Relaxed structures: Pm-3m MgPd(100) on P21/c As2Se3(010)

16 cells of MgPd(100) on 3 of As2Se3(010), with [001] along [101]; the film is strained by +2.8% and −3.6% in the plane and +0.5% along its normal. The learned potential PET-MAD placed the film on the substrate, for up to three pairs of terminations. DFT then relaxed up to 6 Å on each side of the interface, with the rest of the substrate held and the rest of the film rigid, and the same atoms of each slab alone.

The interface (60 As, 64 Mg, 64 Pd and 90 Se atoms), relaxed in r2SCAN+rVV10:
278
Lattice="-0.1093 12.1222 0 -12.9189 0 0 0 0 50.4" pbc="T T F"
Se -10.605 10.37 7.279
Se -6.299 10.37 7.279
Se -1.993 10.37 7.279
Se -10.54 4.961 7.435
Se -6.233 4.961 7.435
Se -1.927 4.961 7.435
As -9.066 12.05 8.129
As -4.759 12.05 8.129
As -0.453 12.05 8.129
As -8.979 3.297 8.271
As -4.673 3.297 8.271
As -0.366 3.297 8.271
Se -12.588 7.639 8.328
Se -8.281 7.639 8.328
Se -3.975 7.639 8.328
Se -10.387 1.573 9.268
Se -6.081 1.573 9.268
Se -1.774 1.573 9.268
As -11.174 9.346 9.362
As -6.867 9.346 9.362
As -2.561 9.346 9.362
As -11.174 6.024 9.481
As -6.868 6.024 9.481
As -2.561 6.024 9.481
Se -12.748 11.004 10.186
Se -8.441 11.004 10.186
Se -4.135 11.004 10.186
Se -12.702 4.325 10.363
Se -8.396 4.325 10.363
Se -4.09 4.325 10.363
Se -8.796 7.921 12.263
Se -4.489 7.921 12.263
Se -0.183 7.921 12.263
Se -8.742 1.185 12.548
Se -4.435 1.185 12.548
Se -0.129 1.185 12.548
As -10.304 6.195 13.111
As -5.997 6.195 13.111
As -1.691 6.195 13.111
As -10.311 2.859 13.329
As -6.005 2.859 13.329
As -1.698 2.859 13.329
Se -11.113 10.65 13.375
Se -6.807 10.65 13.375
Se -2.501 10.65 13.375
Se -8.906 4.589 14.336
Se -4.599 4.589 14.336
Se -0.293 4.589 14.336
As -12.519 8.92 14.382
As -8.212 8.92 14.382
As -3.906 8.92 14.382
As -12.402 0.134 14.601
As -8.096 0.134 14.601
As -3.79 0.134 14.601
Se -10.949 7.246 15.163
Se -6.643 7.246 15.163
Se -2.337 7.246 15.163
Se -10.894 1.86 15.448
Se -6.588 1.86 15.448
Se -2.281 1.86 15.448
Se -10.747 10.262 17.254
Se -6.441 10.262 17.254
Se -2.134 10.262 17.254
Se -10.692 4.877 17.539
Se -6.385 4.877 17.539
Se -2.079 4.877 17.539
As -9.239 11.988 18.102
As -4.932 11.988 18.102
As -0.626 11.988 18.102
As -9.122 3.203 18.32
As -4.816 3.203 18.32
As -0.51 3.203 18.32
Se -12.735 7.533 18.366
Se -8.429 7.533 18.366
Se -4.123 7.533 18.366
Se -10.527 1.472 19.327
Se -6.221 1.472 19.327
Se -1.915 1.472 19.327
As -11.33 9.264 19.373
As -7.024 9.264 19.373
As -2.717 9.264 19.373
As -11.337 5.927 19.592
As -7.031 5.927 19.592
As -2.725 5.927 19.592
Se -12.899 10.938 20.154
Se -8.593 10.938 20.154
Se -4.287 10.938 20.154
Se -12.845 4.201 20.439
Se -8.539 4.201 20.439
Se -4.233 4.201 20.439
Se -8.796 7.921 22.245
Se -4.489 7.921 22.245
Se -0.183 7.921 22.245
Se -8.742 1.185 22.53
Se -4.435 1.185 22.53
Se -0.129 1.185 22.53
As -10.304 6.195 23.093
As -5.997 6.195 23.093
As -1.691 6.195 23.093
As -10.311 2.859 23.311
As -6.005 2.859 23.311
As -1.698 2.859 23.311
Se -11.113 10.65 23.358
Se -6.807 10.65 23.358
Se -2.501 10.65 23.358
Se -8.906 4.589 24.318
Se -4.599 4.589 24.318
Se -0.293 4.589 24.318
As -12.519 8.92 24.364
As -8.212 8.92 24.364
As -3.906 8.92 24.364
As -12.402 0.134 24.583
As -8.096 0.134 24.583
As -3.79 0.134 24.583
Se -10.949 7.246 25.145
Se -6.643 7.246 25.145
Se -2.337 7.246 25.145
Se -10.894 1.86 25.43
Se -6.588 1.86 25.43
Se -2.281 1.86 25.43
Se -5.008 9.562 27.447
Se -9.191 9.539 27.561
As -7.616 11.288 27.735
As -3.639 11.353 27.802
Se -0.149 9.663 27.897
Se -8.887 4.662 27.972
As -12.205 3.269 28.057
Se -9.005 1.057 28.161
As -11.694 11.573 28.205
Se -0.425 1.095 28.274
Se -0.944 4.896 28.401
As -7.402 2.823 28.454
As -3.317 2.771 28.59
Se -4.733 4.682 28.756
Se -4.93 0.941 28.887
Se -11.16 7.052 29.681
Se -2.552 7.565 29.714
Se -7.315 7.229 29.832
As -9.291 8.698 30.041
As -9.767 5.05 30.212
As -1.01 9.342 30.198
Se -2.679 11.089 30.205
As -5.623 9.022 30.291
Se -11.287 3.112 30.352
Se -7.138 10.928 30.361
Se -2.074 2.388 30.826
Se -11.119 11.582 30.837
As -1.222 5.693 30.895
Se -7.562 2.4 30.998
As -4.776 5.334 31.139
Pd -12.313 6.942 32.001
Pd -12.532 9.938 32.119
Pd -2.933 0.567 32.248
Pd -12.601 0.895 32.214
Pd -12.741 3.891 32.219
Pd -2.852 4.246 32.19
Pd -9.306 6.914 32.208
Pd -3.154 7.036 32.196
Pd -6.221 7.078 32.178
Pd -9.411 9.987 32.205
Pd -9.299 0.88 32.253
Pd -9.135 3.926 32.338
Pd -6.078 0.744 32.364
Pd -6.074 3.789 32.44
Pd -3.136 9.89 32.406
Pd -6.198 9.978 32.547
Mg -1.259 8.423 33.623
Mg -4.404 2.326 33.737
Mg -10.969 2.393 33.686
Mg -1.361 2.353 33.718
Mg -10.986 5.394 33.691
Mg -10.958 8.464 33.73
Mg -1.303 11.404 33.698
Mg -7.689 5.448 33.811
Mg -1.253 5.529 33.795
Mg -7.863 8.462 33.839
Mg -11.068 11.504 33.768
Mg -7.897 11.501 33.849
Mg -7.726 2.31 33.917
Mg -4.553 5.465 33.928
Mg -4.624 8.412 33.932
Mg -4.585 11.443 33.952
Pd -12.597 0.89 35.316
Pd -12.62 3.895 35.291
Pd -9.39 3.905 35.345
Pd -12.564 6.953 35.314
Pd -12.629 9.935 35.319
Pd -2.821 0.836 35.384
Pd -9.408 0.876 35.394
Pd -6.082 0.86 35.426
Pd -6.107 3.872 35.415
Pd -2.864 3.914 35.362
Pd -9.418 6.906 35.359
Pd -6.221 6.941 35.446
Pd -2.87 6.964 35.357
Pd -2.883 9.921 35.373
Pd -9.466 9.98 35.404
Pd -6.251 9.968 35.472
Mg -10.994 2.398 36.942
Mg -11.014 5.403 36.941
Mg -1.275 5.424 36.946
Mg -7.752 2.386 36.974
Mg -4.47 2.382 36.954
Mg -1.266 2.392 36.954
Mg -7.785 5.394 36.969
Mg -4.511 5.424 36.971
Mg -11.024 8.44 36.965
Mg -7.835 8.441 36.989
Mg -4.543 8.446 36.978
Mg -1.294 8.436 36.953
Mg -11.089 11.482 36.963
Mg -7.847 11.495 36.985
Mg -4.561 11.459 36.986
Mg -1.325 11.464 36.952
Pd -12.566 0.868 38.553
Pd -9.336 0.868 38.553
Pd -6.107 0.868 38.553
Pd -2.877 0.868 38.553
Pd -12.593 3.899 38.553
Pd -9.364 3.899 38.553
Pd -6.134 3.899 38.553
Pd -2.904 3.899 38.553
Pd -12.621 6.929 38.553
Pd -9.391 6.929 38.553
Pd -6.161 6.929 38.553
Pd -2.932 6.929 38.553
Pd -12.648 9.96 38.553
Pd -9.418 9.96 38.553
Pd -6.189 9.96 38.553
Pd -2.959 9.96 38.553
Mg -10.965 2.384 40.113
Mg -7.735 2.384 40.113
Mg -4.506 2.384 40.113
Mg -1.276 2.384 40.113
Mg -10.992 5.415 40.113
Mg -7.763 5.415 40.113
Mg -4.533 5.415 40.113
Mg -1.303 5.415 40.113
Mg -11.02 8.445 40.113
Mg -7.79 8.445 40.113
Mg -4.56 8.445 40.113
Mg -1.33 8.445 40.113
Mg -11.047 11.476 40.113
Mg -7.817 11.476 40.113
Mg -4.587 11.476 40.113
Mg -1.358 11.476 40.113
Pd -12.566 0.869 41.73
Pd -9.337 0.869 41.73
Pd -6.107 0.869 41.73
Pd -2.877 0.869 41.73
Pd -12.594 3.9 41.73
Pd -9.364 3.9 41.73
Pd -6.134 3.9 41.73
Pd -2.905 3.9 41.73
Pd -12.621 6.931 41.73
Pd -9.392 6.931 41.73
Pd -6.162 6.931 41.73
Pd -2.932 6.931 41.73
Pd -12.649 9.961 41.73
Pd -9.419 9.961 41.73
Pd -6.189 9.961 41.73
Pd -2.959 9.961 41.73
Mg -10.968 2.387 43.204
Mg -7.739 2.387 43.204
Mg -4.509 2.387 43.204
Mg -1.279 2.387 43.204
Mg -10.996 5.417 43.204
Mg -7.766 5.417 43.204
Mg -4.536 5.417 43.204
Mg -1.306 5.417 43.204
Mg -11.023 8.448 43.204
Mg -7.793 8.448 43.204
Mg -4.563 8.448 43.204
Mg -1.334 8.448 43.204
Mg -11.05 11.478 43.204
Mg -7.821 11.478 43.204
Mg -4.591 11.478 43.204
Mg -1.361 11.478 43.204

The strained slab of Pm-3m MgPd(100) alone (64 Mg and 64 Pd atoms), relaxed in r2SCAN+rVV10:
128
Lattice="-0.1093 12.1222 0 -12.9189 0 0 0 0 24" pbc="T T F"
Pd -12.574 0.865 6.513
Pd -9.345 0.865 6.513
Pd -6.115 0.865 6.513
Pd -2.885 0.865 6.513
Pd -12.602 3.895 6.513
Pd -9.372 3.895 6.513
Pd -6.142 3.895 6.513
Pd -2.913 3.895 6.513
Pd -12.629 6.926 6.513
Pd -9.399 6.926 6.513
Pd -6.17 6.926 6.513
Pd -2.94 6.926 6.513
Pd -12.656 9.956 6.513
Pd -9.427 9.956 6.513
Pd -6.197 9.956 6.513
Pd -2.967 9.956 6.513
Mg -10.973 2.38 7.923
Mg -7.744 2.38 7.923
Mg -4.514 2.38 7.923
Mg -1.284 2.38 7.923
Mg -11.001 5.41 7.923
Mg -7.771 5.41 7.923
Mg -4.541 5.41 7.923
Mg -1.311 5.41 7.923
Mg -11.028 8.441 7.923
Mg -7.798 8.441 7.923
Mg -4.569 8.441 7.923
Mg -1.339 8.441 7.923
Mg -11.055 11.472 7.923
Mg -7.826 11.472 7.923
Mg -4.596 11.472 7.923
Mg -1.366 11.472 7.923
Pd -12.574 0.864 9.558
Pd -9.345 0.864 9.558
Pd -6.115 0.864 9.558
Pd -2.885 0.864 9.558
Pd -12.602 3.895 9.558
Pd -9.372 3.895 9.558
Pd -6.142 3.895 9.558
Pd -2.913 3.895 9.558
Pd -12.629 6.926 9.558
Pd -9.399 6.926 9.558
Pd -6.17 6.926 9.558
Pd -2.94 6.926 9.558
Pd -12.656 9.956 9.558
Pd -9.427 9.956 9.558
Pd -6.197 9.956 9.558
Pd -2.967 9.956 9.558
Mg -10.973 2.38 11.137
Mg -7.744 2.38 11.137
Mg -4.514 2.38 11.137
Mg -1.284 2.38 11.137
Mg -11.001 5.41 11.137
Mg -7.771 5.41 11.137
Mg -4.541 5.41 11.137
Mg -1.311 5.41 11.137
Mg -11.028 8.441 11.137
Mg -7.798 8.441 11.137
Mg -4.568 8.441 11.137
Mg -1.339 8.441 11.137
Mg -11.055 11.472 11.137
Mg -7.826 11.472 11.137
Mg -4.596 11.472 11.137
Mg -1.366 11.472 11.137
Pd -12.574 0.864 12.732
Pd -9.345 0.864 12.732
Pd -6.115 0.864 12.732
Pd -2.885 0.864 12.732
Pd -12.602 3.895 12.732
Pd -9.372 3.895 12.732
Pd -6.142 3.895 12.732
Pd -2.913 3.895 12.732
Pd -12.629 6.925 12.732
Pd -9.399 6.925 12.732
Pd -6.17 6.925 12.732
Pd -2.94 6.925 12.732
Pd -12.656 9.956 12.732
Pd -9.427 9.956 12.732
Pd -6.197 9.956 12.732
Pd -2.967 9.956 12.732
Mg -10.973 2.38 14.291
Mg -7.744 2.38 14.291
Mg -4.514 2.38 14.291
Mg -1.284 2.38 14.291
Mg -11.001 5.411 14.291
Mg -7.771 5.411 14.291
Mg -4.541 5.411 14.291
Mg -1.311 5.411 14.291
Mg -11.028 8.441 14.291
Mg -7.798 8.441 14.291
Mg -4.568 8.441 14.291
Mg -1.339 8.441 14.291
Mg -11.055 11.472 14.291
Mg -7.826 11.472 14.291
Mg -4.596 11.472 14.291
Mg -1.366 11.472 14.291
Pd -12.575 0.866 15.908
Pd -9.345 0.866 15.908
Pd -6.115 0.866 15.908
Pd -2.886 0.866 15.908
Pd -12.602 3.896 15.908
Pd -9.372 3.896 15.908
Pd -6.143 3.896 15.908
Pd -2.913 3.896 15.908
Pd -12.63 6.927 15.908
Pd -9.4 6.927 15.908
Pd -6.17 6.927 15.908
Pd -2.94 6.927 15.908
Pd -12.657 9.957 15.908
Pd -9.427 9.957 15.908
Pd -6.197 9.957 15.908
Pd -2.968 9.957 15.908
Mg -10.977 2.383 17.382
Mg -7.747 2.383 17.382
Mg -4.517 2.383 17.382
Mg -1.287 2.383 17.382
Mg -11.004 5.414 17.382
Mg -7.774 5.414 17.382
Mg -4.544 5.414 17.382
Mg -1.315 5.414 17.382
Mg -11.031 8.444 17.382
Mg -7.802 8.444 17.382
Mg -4.572 8.444 17.382
Mg -1.342 8.444 17.382
Mg -11.059 11.475 17.382
Mg -7.829 11.475 17.382
Mg -4.599 11.475 17.382
Mg -1.369 11.475 17.382
